Relaxed point defects in BeAl2SiN4 (I-42m)

Each is one defect in a periodic cell, named by the atoms that it adds and removes. Nearby atoms may have rearranged, and its site needn't be the most stable one. Unless it was free, the lattice is the bulk crystal's, which may come from another functional.

Si in place of one N atom (Al24Be12N47Si13, charge +4, atomic moments summing to 0.5 μB), loosely relaxed in r2SCAN:
96
Lattice="-6.3304 -6.3304 -4.2229 6.3304 -6.3304 -4.2229 4.2203 -4.2203 8.4458" pbc="T T T"
Al -0.047 -10.384 -6.715
N -0.96 -9.541 -5.179
N 3.243 -9.417 -5.216
Si 0.183 -10.773 -4.417
Si 4.274 -8.393 -4.217
Si -0.01 -8.292 -4.225
Be 2.116 -6.318 -4.195
Be 2.516 -10.349 -4.098
N 0.968 -9.584 -3.304
N 5.23 -5.276 -3.263
N -0.976 -11.597 -3.239
N 3.171 -11.609 -3.248
N 5.249 -9.469 -3.246
N -1.041 -7.406 -3.215
N 3.18 -7.433 -3.222
N 1.018 -5.254 -3.231
N -3.2 -5.196 -3.229
Al -4.142 -6.381 -2.223
Al 2.112 -12.675 -2.094
Al 4.252 -10.54 -2.094
Al 6.338 -8.477 -2.131
Al -2.137 -8.438 -2.091
Al 2.145 -8.431 -2.059
Al -0.001 -6.308 -2.088
Al 4.208 -6.332 -2.107
Al -2.078 -4.197 -2.118
Al 2.082 -4.222 -2.11
Al -0.022 -10.562 -1.889
N 3.135 -13.748 -0.974
N 5.313 -11.563 -1.003
N 3.12 -9.562 -0.985
N -1.111 -9.484 -0.951
N 1.073 -7.375 -0.995
N 5.25 -7.44 -1
N -3.188 -7.323 -0.977
N -1.092 -5.295 -0.985
N 3.129 -5.304 -0.98
N 1.075 -3.13 -0.985
N 1.095 -11.617 -0.949
Be 4.239 -12.597 -0.058
Si 2.113 -10.571 0.031
Si 6.339 -10.55 0.002
Be 4.176 -8.503 0.019
Be -0.009 -8.418 0.031
Si -2.103 -6.321 -0.007
Si 2.096 -6.341 0.009
Be 0.003 -4.219 -0.003
Be 3.978 -4.221 0.014
Si 2.091 -2.107 -0.013
Si 6.247 -6.658 0.111
N 5.373 -13.637 0.882
N -1.076 -11.571 0.986
N 3.148 -11.606 1.009
N 7.376 -11.56 0.985
N -3.14 -9.513 0.999
N 1.089 -9.528 0.988
N 5.291 -9.53 0.988
N 3.159 -7.357 0.975
N -1.098 -7.339 0.988
N 1.084 -5.302 0.976
N 3.118 -3.13 0.993
N 1.059 -1.064 0.991
N 7.375 -7.466 1.062
Al 2.058 -12.646 2.089
Al 6.363 -12.628 2.098
Al -0.001 -10.542 2.113
Al 4.211 -10.54 2.106
Al 8.449 -10.545 2.113
Al -2.106 -8.436 2.114
Al 2.121 -8.443 2.1
Al 0.007 -6.323 2.102
Al 2.089 -4.23 2.124
Al 6.303 -8.518 2.181
Al 4.173 -6.355 2.163
N 5.256 -11.623 3.235
N -1.012 -9.451 3.241
N 3.189 -9.472 3.241
N 1.066 -7.393 3.203
N 5.248 -7.413 3.238
N 3.201 -5.227 3.234
N 1.03 -3.184 3.239
N 1.04 -11.635 3.252
N 7.401 -9.51 3.266
Be -2.1 -10.551 4.186
Be 2.111 -10.523 4.201
Si 0.041 -8.402 4.165
Si 4.209 -8.439 4.234
Si 8.402 -8.449 4.198
Be 2.115 -6.321 4.221
Be 6.311 -6.348 4.249
Be 2.118 -2.166 4.239
Si 4.201 -4.215 4.255
N 3.197 -7.398 5.206
N 7.412 -7.437 5.227
Al 4.225 -6.32 6.327
N 3.164 -5.276 7.458

Si in place of one Be atom (Al24Be11N48Si13, charge +2), loosely relaxed in r2SCAN:
96
Lattice="-6.3304 -6.3304 -4.2229 6.3304 -6.3304 -4.2229 4.2203 -4.2203 8.4458" pbc="T T T"
Al 0.022 -10.523 -6.295
N 1.027 -11.635 -5.209
N -1.034 -9.468 -5.211
N 3.211 -9.452 -5.222
Si -4.192 -8.467 -4.258
Be 2.106 -14.765 -4.23
Si 0 -12.658 -4.21
Be 2.112 -10.545 -4.209
Si 4.195 -8.466 -4.195
Si 0.002 -8.437 -4.221
N 5.286 -5.287 -3.255
N 3.198 -11.63 -3.241
N 1.031 -9.467 -3.24
N 5.252 -9.461 -3.237
N -1.028 -7.412 -3.241
N 3.2 -7.408 -3.236
N -3.199 -5.25 -3.237
N 1.027 -5.248 -3.24
Al 2.107 -12.65 -2.122
Al 0 -10.55 -2.116
Al 4.218 -10.556 -2.107
Al 6.309 -8.47 -2.07
Al -2.103 -8.438 -2.114
Al 2.102 -8.443 -2.107
Al 4.191 -6.352 -2.069
Al -4.19 -6.309 -2.073
Al 0.001 -6.332 -2.116
Al -2.099 -4.222 -2.114
Al 2.109 -4.231 -2.119
N 3.14 -13.75 -0.994
N 1.084 -11.58 -0.991
N 5.303 -11.582 -0.99
N -1.082 -9.522 -0.996
N 3.139 -9.522 -0.992
N -3.137 -7.363 -0.989
N 1.084 -7.354 -0.992
N 5.308 -7.353 -0.985
N -1.081 -5.301 -0.991
N 3.136 -5.295 -0.986
N 1.08 -3.132 -0.996
Be 4.218 -12.649 -0.003
Si 2.114 -10.551 -0.009
Si 6.324 -10.554 -0.003
Be 0.004 -8.439 -0.013
Be 4.21 -8.447 0.009
Si -2.105 -6.325 -0.006
Si 2.105 -6.332 0.003
Be 0.002 -4.232 -0.001
Be 4.223 -4.223 0.001
N 5.3 -13.75 0.988
N 3.138 -11.579 0.982
N 7.359 -11.587 0.981
N 1.083 -9.518 0.98
N 5.304 -9.529 0.985
N -1.078 -7.357 0.981
N 3.135 -7.358 0.985
N 7.36 -7.36 0.987
N 1.081 -5.3 0.984
N 5.3 -5.3 0.986
N 3.121 -3.121 0.991
N 1.048 -1.049 0.969
Al 2.121 -12.66 2.105
Al 6.329 -12.651 2.112
Al 0.03 -10.571 2.063
Al 4.218 -10.551 2.109
Al 8.412 -10.529 2.065
Al -2.131 -8.41 2.064
Al 2.115 -8.444 2.103
Al 6.319 -8.437 2.102
Al -0.002 -6.326 2.103
Al 4.219 -6.331 2.107
Al 2.109 -4.225 2.11
N 1.021 -11.63 3.226
N 5.248 -11.633 3.233
N -1.063 -9.503 3.247
N 3.19 -9.469 3.232
N 7.421 -9.471 3.229
N 1.011 -7.429 3.222
N 5.248 -7.414 3.233
N 3.188 -5.251 3.23
N 1.032 -3.195 3.236
Si -2.106 -10.552 4.22
Be 2.126 -10.551 4.219
Be 6.318 -10.55 4.22
Si 0.027 -8.413 4.247
Si 4.221 -8.446 4.213
Si 8.416 -8.416 4.191
Be 2.114 -6.33 4.214
Be 6.332 -6.332 4.199
Si 4.22 -4.22 4.201
N 3.186 -7.413 5.202
N 7.428 -7.427 5.213
N 5.245 -5.244 5.201
N 3.196 -3.197 5.204
Al 4.243 -6.359 6.286
N 3.175 -5.267 7.471

Si in place of one Al atom (Al45Be23N92Si24, charge +1), loosely relaxed in r2SCAN:
184
Lattice="4.2203 -8.4405 -8.4458 10.5507 6.3304 4.2229 6.3304 -10.5507 4.2229" pbc="T T T"
N 5.307 -9.527 -7.461
Al 6.335 -8.446 -6.351
Si 4.222 -6.33 -6.336
Al 8.454 -6.33 -6.334
N 5.183 -7.369 -5.287
N 3.262 -5.291 -5.288
N 9.463 -11.627 -5.211
N 7.402 -9.454 -5.215
N 9.472 -7.411 -5.212
N 7.419 -5.245 -5.211
N 11.645 -5.239 -5.21
Be 10.516 -14.749 -4.228
Si 8.436 -12.652 -4.227
Be 6.328 -10.547 -4.23
Be 10.55 -10.543 -4.224
Si 8.44 -8.432 -4.229
Si 12.665 -8.44 -4.225
Be 6.352 -6.291 -4.218
Be 10.559 -6.327 -4.224
Si 4.249 -4.218 -4.229
Si 8.451 -4.213 -4.22
Si 12.671 -4.218 -4.22
N 5.245 -9.441 -3.258
N 7.402 -7.4 -3.251
N 3.198 -3.218 -3.259
N 11.592 -15.919 -3.16
N 9.468 -13.682 -3.236
N 13.678 -13.698 -3.229
N 7.412 -11.628 -3.238
N 11.633 -11.628 -3.235
N 9.461 -9.458 -3.239
N 13.689 -9.466 -3.234
N 11.638 -7.412 -3.237
N 5.253 -5.253 -3.243
N 9.475 -5.242 -3.236
N 13.691 -5.25 -3.235
N 7.414 -3.193 -3.237
N 11.649 -3.181 -3.232
Al 8.439 -14.764 -2.128
Al 12.669 -14.766 -2.096
Al 14.773 -12.66 -2.109
Al 10.552 -12.648 -2.113
Al 16.888 -10.553 -2.102
Al 8.439 -10.544 -2.115
Al 12.661 -10.545 -2.11
Al 6.331 -8.43 -2.115
Al 10.552 -8.436 -2.115
Al 14.772 -8.441 -2.11
Al 4.221 -6.331 -2.107
Al 8.443 -6.325 -2.115
Al 12.662 -6.333 -2.11
Al 16.881 -6.332 -2.112
Al 6.337 -4.218 -2.107
Al 10.556 -4.218 -2.109
Al 14.773 -4.23 -2.114
Al 4.223 -2.117 -2.121
Al 8.439 -2.108 -2.109
Al 12.657 -2.114 -2.096
N 11.581 -13.741 -0.993
N 15.805 -13.739 -0.986
N 9.523 -11.572 -0.991
N 13.745 -11.575 -0.989
N 17.993 -11.575 -0.965
N 7.355 -9.516 -0.996
N 11.575 -9.519 -0.988
N 15.802 -9.525 -0.985
N 5.303 -7.355 -0.99
N 9.521 -7.354 -0.993
N 13.745 -7.358 -0.985
N 17.966 -7.357 -0.987
N 3.139 -5.307 -0.989
N 7.357 -5.305 -0.989
N 11.577 -5.306 -0.987
N 15.799 -5.303 -0.989
N 5.303 -3.14 -0.991
N 9.524 -3.137 -0.988
N 13.743 -3.14 -0.992
N 3.138 -1.088 -0.996
N 7.356 -1.084 -0.987
N 11.577 -1.084 -0.988
Be 8.445 -12.66 -0.009
Be 12.666 -12.652 0.001
Be 16.885 -12.656 0.007
Si 6.334 -10.547 -0.006
Si 10.551 -10.545 -0.001
Si 14.771 -10.549 0.002
Si 18.992 -10.523 0.004
Be 8.441 -8.437 -0.003
Be 12.658 -8.439 0.004
Be 16.875 -8.435 -0.002
Si 6.331 -6.329 0
Si 10.547 -6.33 0.002
Si 14.771 -6.33 0.001
Be 4.222 -4.221 0
Be 8.44 -4.221 0.003
Be 12.655 -4.228 0.004
Si 2.116 -2.119 -0.008
Si 6.33 -2.111 0.001
Si 10.545 -2.115 0.005
Si 14.744 -2.111 -0.005
Be 0.039 -0.018 -0.008
Be 4.229 -0.006 -0.006
Be 8.439 0 0.002
Be 12.641 -0.039 0.006
N 7.361 -11.578 0.982
N 11.575 -11.577 0.986
N 15.8 -11.577 0.991
N 9.522 -9.518 0.989
N 13.743 -9.524 0.989
N 17.965 -9.521 0.992
N 7.357 -7.357 0.989
N 11.572 -7.353 0.996
N 15.799 -7.357 0.989
N 5.305 -5.304 0.989
N 9.519 -5.306 0.995
N 13.746 -5.301 0.988
N 3.137 -3.137 0.988
N 7.356 -3.139 0.991
N 11.577 -3.139 0.99
N 5.304 -1.082 0.988
N 9.524 -1.086 0.989
N 13.739 -1.078 0.98
N 3.142 1.081 0.991
N 7.36 1.086 0.988
N 11.592 1.073 0.973
N 20.065 -11.513 1.062
Al 8.445 -10.555 2.102
Al 12.659 -10.55 2.113
Al 16.873 -10.549 2.114
Al 6.333 -8.44 2.106
Al 10.545 -8.436 2.119
Al 14.769 -8.439 2.111
Al 4.219 -6.325 2.107
Al 8.434 -6.33 2.115
Al 12.662 -6.328 2.115
Al 16.884 -6.33 2.108
Al 6.327 -4.218 2.114
Al 10.549 -4.224 2.117
Al 14.775 -4.215 2.103
Al 4.219 -2.106 2.108
Al 8.44 -2.111 2.115
Al 12.656 -2.115 2.118
Al 6.335 0.001 2.11
Al 10.553 -0.004 2.111
Al 8.445 2.111 2.11
Al 12.664 2.1 2.108
N 7.411 -9.473 3.241
N 11.633 -9.463 3.237
N 15.854 -9.466 3.236
N 5.256 -7.408 3.243
N 13.691 -7.411 3.236
N 17.923 -7.424 3.229
N 11.635 -5.247 3.241
N 15.861 -5.242 3.227
N 9.464 -3.199 3.241
N 13.692 -3.193 3.233
N 7.416 -1.025 3.235
N 11.636 -1.03 3.236
N 9.473 1.027 3.23
N 11.641 3.188 3.228
N 9.444 -7.414 3.26
N 7.404 -5.257 3.25
Si 8.444 -8.466 4.226
Si 12.664 -8.438 4.224
Si 16.886 -8.444 4.219
Be 10.553 -6.33 4.231
Be 14.777 -6.328 4.22
Si 8.436 -4.22 4.229
Si 12.667 -4.222 4.226
Be 10.551 -2.112 4.228
Be 14.773 -2.111 4.223
Si 12.661 -0.003 4.225
Be 10.554 2.106 4.22
N 11.638 -7.41 5.215
N 15.864 -7.414 5.208
N 13.699 -5.243 5.215
N 11.642 -3.195 5.218
N 15.86 -3.192 5.211
N 13.691 -1.03 5.215
N 11.637 1.025 5.212
Al 12.669 -6.326 6.335
Al 16.889 -6.33 6.332
Al 14.783 -4.219 6.336
N 15.814 -5.291 7.47

Be in place of one Al atom (Al45Be24N92Si23, charge -1), loosely relaxed in r2SCAN:
184
Lattice="4.2203 -8.4405 -8.4458 10.5507 6.3304 4.2229 6.3304 -10.5507 4.2229" pbc="T T T"
N 5.309 -9.524 -7.456
Al 6.292 -8.397 -6.329
Be 4.221 -6.33 -6.333
Al 8.431 -6.328 -6.337
N 9.465 -11.629 -5.213
N 7.406 -9.453 -5.216
N 5.214 -7.366 -5.239
N 9.467 -7.411 -5.213
N 3.228 -5.292 -5.241
N 7.417 -5.243 -5.211
N 11.638 -5.245 -5.21
Be 6.295 -6.337 -4.251
Si 4.214 -4.259 -4.254
Be 10.545 -18.954 -4.194
Be 10.562 -14.806 -4.194
Si 8.445 -12.663 -4.219
Be 10.551 -10.551 -4.223
Be 6.329 -10.539 -4.225
Si 8.434 -8.437 -4.225
Si 12.664 -8.44 -4.223
Be 10.551 -6.328 -4.223
Si 8.438 -4.221 -4.227
Si 12.666 -4.212 -4.221
N 11.589 -15.886 -3.205
N 9.467 -13.684 -3.234
N 13.677 -13.695 -3.227
N 7.415 -11.632 -3.235
N 11.634 -11.634 -3.233
N 5.247 -9.453 -3.243
N 9.468 -9.465 -3.237
N 13.689 -9.467 -3.232
N 7.414 -7.409 -3.237
N 11.638 -7.412 -3.234
N 5.249 -5.248 -3.229
N 9.472 -5.242 -3.233
N 13.691 -5.245 -3.232
N 3.197 -3.205 -3.243
N 7.414 -3.192 -3.235
N 11.649 -3.184 -3.228
Al 8.482 -14.81 -2.108
Al 12.621 -14.808 -2.115
Al 10.55 -12.67 -2.108
Al 14.764 -12.669 -2.111
Al 12.66 -10.552 -2.11
Al 16.893 -10.556 -2.098
Al 8.442 -10.549 -2.114
Al 6.33 -8.436 -2.119
Al 10.55 -8.439 -2.114
Al 14.775 -8.442 -2.108
Al 4.221 -6.329 -2.118
Al 8.44 -6.327 -2.116
Al 12.665 -6.328 -2.11
Al 16.884 -6.329 -2.109
Al 6.326 -4.222 -2.117
Al 10.562 -4.21 -2.113
Al 14.774 -4.208 -2.108
Al 4.215 -2.118 -2.12
Al 8.441 -2.11 -2.112
Al 12.704 -2.07 -2.115
N 11.577 -13.746 -0.986
N 15.801 -13.742 -0.988
N 9.525 -11.575 -0.989
N 13.744 -11.578 -0.988
N 17.98 -11.576 -0.978
N 7.359 -9.521 -0.99
N 11.577 -9.522 -0.988
N 15.799 -9.527 -0.986
N 5.306 -7.355 -0.988
N 9.526 -7.353 -0.989
N 13.746 -7.357 -0.987
N 17.966 -7.356 -0.987
N 3.137 -5.304 -0.986
N 7.358 -5.301 -0.988
N 11.58 -5.302 -0.988
N 15.799 -5.303 -0.987
N 5.303 -3.136 -0.989
N 9.526 -3.136 -0.989
N 13.747 -3.134 -0.986
N 3.139 -1.085 -0.991
N 7.357 -1.083 -0.988
N 11.578 -1.085 -0.989
Be 8.445 -12.67 -0.003
Be 12.653 -12.668 -0.005
Be 16.894 -12.658 0.003
Si 14.771 -10.553 0.002
Si 19.035 -10.557 0.031
Si 6.333 -10.549 -0.002
Si 10.548 -10.548 0.001
Be 8.441 -8.437 0
Be 12.66 -8.44 0.002
Be 16.892 -8.447 0.005
Si 6.331 -6.329 0.001
Si 10.552 -6.327 0.001
Si 14.776 -6.33 0.001
Be 4.22 -4.22 0.003
Be 8.441 -4.219 -0.001
Be 12.669 -4.211 -0.005
Si 2.109 -2.105 0.004
Si 6.328 -2.11 0
Si 10.558 -2.107 -0.005
Si 14.779 -2.069 -0.03
Be 4.212 0.006 0.005
Be 8.444 0.001 -0.002
Be 12.699 0.01 -0.028
N 7.36 -11.577 0.986
N 11.575 -11.575 0.988
N 15.799 -11.577 0.989
N 20.067 -11.544 1.018
N 9.524 -9.521 0.991
N 13.744 -9.524 0.99
N 17.97 -9.524 0.986
N 7.359 -7.354 0.988
N 11.575 -7.356 0.993
N 15.801 -7.358 0.989
N 5.304 -5.303 0.99
N 9.524 -5.302 0.99
N 13.748 -5.304 0.987
N 3.139 -3.135 0.991
N 7.356 -3.136 0.99
N 11.579 -3.137 0.989
N 5.304 -1.081 0.989
N 9.526 -1.083 0.989
N 13.743 -1.08 0.994
N 3.136 1.085 0.987
N 7.36 1.086 0.989
N 11.582 1.084 0.987
Al 16.895 -10.551 2.108
Al 8.438 -10.546 2.117
Al 12.657 -10.55 2.112
Al 6.333 -8.441 2.118
Al 10.54 -8.435 2.125
Al 14.775 -8.442 2.112
Al 4.225 -6.335 2.119
Al 8.439 -6.331 2.12
Al 12.663 -6.327 2.112
Al 16.894 -6.338 2.111
Al 6.33 -4.222 2.117
Al 10.552 -4.218 2.112
Al 14.778 -4.211 2.1
Al 4.212 -2.099 2.115
Al 8.444 -2.111 2.111
Al 12.668 -2.107 2.105
Al 6.33 0.003 2.112
Al 10.558 0.001 2.107
Al 8.446 2.114 2.111
Al 12.665 2.111 2.107
N 7.414 -9.468 3.231
N 11.636 -9.464 3.237
N 15.858 -9.468 3.234
N 5.252 -7.412 3.229
N 9.455 -7.414 3.245
N 13.689 -7.413 3.233
N 17.92 -7.424 3.228
N 7.413 -5.246 3.238
N 11.635 -5.246 3.236
N 15.86 -5.246 3.228
N 9.469 -3.194 3.237
N 13.691 -3.194 3.233
N 7.418 -1.025 3.234
N 11.637 -1.026 3.236
N 9.471 1.027 3.234
N 11.636 3.194 3.235
Si 12.662 -8.437 4.225
Si 16.892 -8.441 4.22
Be 10.541 -6.332 4.227
Be 14.776 -6.327 4.22
Si 8.44 -4.226 4.226
Si 12.664 -4.218 4.223
Be 10.556 -2.11 4.226
Be 14.775 -2.11 4.223
Si 12.665 -0.001 4.226
Be 10.554 2.112 4.225
Si 8.402 -8.432 4.255
N 11.637 -7.411 5.212
N 15.859 -7.412 5.209
N 13.691 -5.244 5.212
N 11.638 -3.196 5.218
N 15.857 -3.195 5.21
N 13.689 -1.029 5.215
N 11.636 1.026 5.214
Al 12.664 -6.328 6.337
Al 16.884 -6.327 6.337
Al 14.777 -4.218 6.342
N 15.802 -5.302 7.46

Al in place of one Si atom (Al47Be23N92Si22, charge -1), relaxed in r2SCAN:
184
Lattice="4.2203 -8.4405 -8.4458 10.5507 6.3304 4.2229 6.3304 -10.5507 4.2229" pbc="T T T"
N 5.303 -9.525 -7.456
Al 6.331 -8.425 -6.333
Al 4.235 -6.328 -6.334
Al 8.436 -6.331 -6.338
N 5.318 -7.341 -5.26
N 9.468 -11.637 -5.213
N 7.421 -9.466 -5.215
N 9.465 -7.414 -5.213
N 11.626 -5.25 -5.217
N 3.196 -5.239 -5.214
N 7.427 -5.233 -5.218
Be 6.324 -6.335 -4.255
Be 10.554 -14.77 -4.23
Si 8.445 -12.666 -4.22
Be 10.547 -10.553 -4.222
Be 6.323 -10.547 -4.19
Si 8.433 -8.442 -4.222
Si 12.656 -8.442 -4.221
Be 10.544 -6.331 -4.225
Si 4.222 -4.226 -4.222
Si 8.443 -4.216 -4.227
Si 12.654 -4.222 -4.226
Be 14.77 -2.11 -4.214
N 11.637 -15.841 -3.255
N 13.681 -5.26 -3.253
N 11.616 -3.193 -3.254
N 9.474 -13.694 -3.237
N 13.687 -13.684 -3.238
N 7.429 -11.65 -3.229
N 11.633 -11.635 -3.233
N 5.32 -9.54 -3.185
N 9.466 -9.472 -3.233
N 13.679 -9.466 -3.227
N 7.42 -7.416 -3.229
N 11.627 -7.417 -3.235
N 5.247 -5.239 -3.229
N 9.464 -5.246 -3.236
N 3.195 -3.196 -3.231
N 7.417 -3.191 -3.233
Al 8.444 -14.773 -2.108
Al 12.661 -14.774 -2.116
Al 10.55 -12.666 -2.11
Al 14.769 -12.66 -2.114
Al 8.437 -10.554 -2.107
Al 12.655 -10.551 -2.108
Al 16.881 -10.548 -2.114
Al 6.333 -8.458 -2.111
Al 10.544 -8.442 -2.11
Al 14.767 -8.435 -2.11
Al 4.205 -6.328 -2.111
Al 8.437 -6.334 -2.114
Al 12.656 -6.327 -2.114
Al 16.878 -6.325 -2.107
Al 6.33 -4.224 -2.113
Al 10.552 -4.221 -2.114
Al 14.752 -4.221 -2.11
Al 4.22 -2.115 -2.109
Al 8.444 -2.11 -2.111
Al 12.657 -2.124 -2.111
N 11.582 -13.744 -0.989
N 15.797 -13.737 -0.993
N 9.527 -11.581 -0.984
N 13.744 -11.575 -0.989
N 17.963 -11.572 -0.991
N 7.372 -9.529 -0.966
N 11.573 -9.525 -0.985
N 15.796 -9.522 -0.99
N 5.307 -7.355 -0.988
N 9.517 -7.364 -0.984
N 13.739 -7.355 -0.988
N 17.967 -7.357 -0.99
N 3.137 -5.289 -0.967
N 7.359 -5.303 -0.986
N 11.561 -5.317 -0.993
N 15.793 -5.31 -0.991
N 13.669 -3.207 -1.037
N 5.307 -3.137 -0.985
N 9.524 -3.138 -0.989
N 3.14 -1.087 -0.987
N 7.36 -1.083 -0.989
N 11.568 -1.083 -0.992
Be 8.441 -12.665 0.005
Be 12.662 -12.663 0
Be 16.879 -12.658 -0.006
Si 6.333 -10.556 0.005
Si 10.55 -10.553 0.004
Si 14.772 -10.548 0
Si 18.993 -10.55 0.002
Be 8.441 -8.446 0.008
Be 12.658 -8.437 0
Be 16.882 -8.438 0.001
Si 6.33 -6.332 -0.003
Si 10.545 -6.334 -0.003
Si 14.769 -6.324 0.002
Be 4.219 -4.216 0.007
Be 8.443 -4.22 -0.002
Be 12.662 -4.212 -0.031
Si 2.108 -2.109 0.007
Si 6.332 -2.109 -0.001
Si 10.555 -2.109 -0.001
Al 14.77 -2.11 0.001
Be 4.225 0 -0.005
Be 8.442 0.002 0
Be 12.666 -0.004 0.034
N 7.36 -11.583 0.998
N 11.579 -11.58 0.99
N 15.797 -11.574 0.987
N 20.014 -11.574 0.988
N 9.529 -9.527 0.997
N 13.744 -9.521 0.986
N 17.963 -9.521 0.987
N 7.358 -7.357 0.992
N 11.575 -7.356 0.99
N 15.799 -7.357 0.989
N 5.306 -5.302 0.99
N 9.523 -5.304 0.989
N 13.745 -5.309 0.994
N 3.138 -3.134 0.994
N 7.36 -3.135 0.987
N 11.569 -3.134 0.993
N 5.306 -1.085 0.987
N 9.523 -1.081 0.988
N 13.672 -1.01 1.038
N 3.152 1.083 0.967
N 7.355 1.082 0.989
N 11.563 1.098 0.996
Al 8.442 -10.554 2.117
Al 12.665 -10.551 2.109
Al 16.885 -10.55 2.114
Al 6.331 -8.442 2.112
Al 10.555 -8.441 2.114
Al 14.771 -8.437 2.11
Al 4.22 -6.33 2.109
Al 8.44 -6.328 2.111
Al 12.663 -6.325 2.109
Al 16.882 -6.328 2.115
Al 6.331 -4.218 2.108
Al 10.552 -4.216 2.109
Al 14.787 -4.222 2.112
Al 4.216 -2.106 2.116
Al 8.443 -2.108 2.111
Al 12.658 -2.093 2.112
Al 6.327 -0.001 2.113
Al 10.553 -0.001 2.114
Al 8.438 2.107 2.114
Al 12.661 2.108 2.118
N 7.415 -9.468 3.235
N 11.641 -9.469 3.231
N 15.852 -9.463 3.234
N 5.247 -7.412 3.231
N 9.472 -7.409 3.228
N 13.687 -7.413 3.236
N 17.907 -7.415 3.238
N 7.415 -5.241 3.229
N 11.633 -5.245 3.235
N 9.466 -3.191 3.237
N 13.686 -3.194 3.235
N 7.411 -1.029 3.235
N 9.461 1.021 3.235
N 11.634 3.194 3.239
N 15.855 -5.263 3.256
N 11.619 -1.024 3.255
Si 8.445 -8.438 4.219
Si 12.662 -8.44 4.221
Si 16.876 -8.436 4.228
Be 10.552 -6.327 4.22
Be 14.77 -6.331 4.23
Si 8.439 -4.219 4.221
Si 12.662 -4.215 4.221
Be 10.546 -2.106 4.229
Be 14.773 -2.11 4.215
Si 12.657 0.004 4.228
Be 10.546 2.108 4.221
N 11.635 -7.413 5.207
N 15.847 -7.414 5.218
N 13.684 -5.245 5.213
N 11.631 -3.191 5.213
N 15.855 -3.194 5.214
N 13.688 -1.026 5.211
N 11.629 1.031 5.217
Al 12.657 -6.327 6.333
Al 16.879 -6.333 6.34
Al 14.77 -4.219 6.335
N 15.795 -5.303 7.458
